Relaxed crystal structures

MoSb2O6 (P-1), relaxed in r2SCANh:
{"group": "P-1", "cell": {"a": 7.545, "b": 7.522, "c": 10.157, "alpha": 71.16, "beta": 70.43, "gamma": 83.21}, "sites": [["Mo", "2i", 0.7804, 0.7725, -0.001], ["Mo", "2i", 0.7232, 0.2776, -0.0155], ["Sb", "2i", 0.3701, 0.9236, 0.332], ["Sb", "2i", 0.8726, 0.4386, 0.3244], ["Sb", "2i", 0.9195, 0.8799, 0.3346], ["Sb", "2i", 0.4372, 0.3672, 0.3294], ["O", "2i", 0.7625, 0.9682, 0.0594], ["O", "2i", 0.2664, 0.4791, 0.0592], ["O", "2i", 0.9774, 0.264, 0.0587], ["O", "2i", 0.4683, 0.7568, 0.0641], ["O", "2i", 0.7292, 0.5852, 0.1845], ["O", "2i", 0.2458, 0.1034, 0.1828], ["O", "2i", 0.601, 0.2286, 0.1858], ["O", "2i", 0.0837, 0.7461, 0.1815], ["O", "2i", 0.3127, 0.1145, 0.4376], ["O", "2i", 0.7988, 0.6283, 0.4312], ["O", "2i", 0.1144, 0.811, 0.4335], ["O", "2i", 0.6258, 0.306, 0.4351]]}

MoSb2O6 (Pc), no spin, relaxed in r2SCANh:
{"group": "Pc", "cell": {"a": 9.197, "b": 4.973, "c": 5.657, "beta": 97.43}, "sites": [["Mo", "2a", 0, 0.7452, 0.058], ["Sb", "2a", 0.3261, 0.3103, 0.1359], ["Sb", "2a", 0.6648, 0.1988, 0.8716], ["O", "2a", 0.0621, 0.9546, 0.2972], ["O", "2a", 0.9423, 0.536, 0.7047], ["O", "2a", 0.1857, 0.6078, 0.0028], ["O", "2a", 0.818, 0.8967, 0.9739], ["O", "2a", 0.4344, 0.5686, 0.3634], ["O", "2a", 0.565, 0.9438, 0.6366]]}
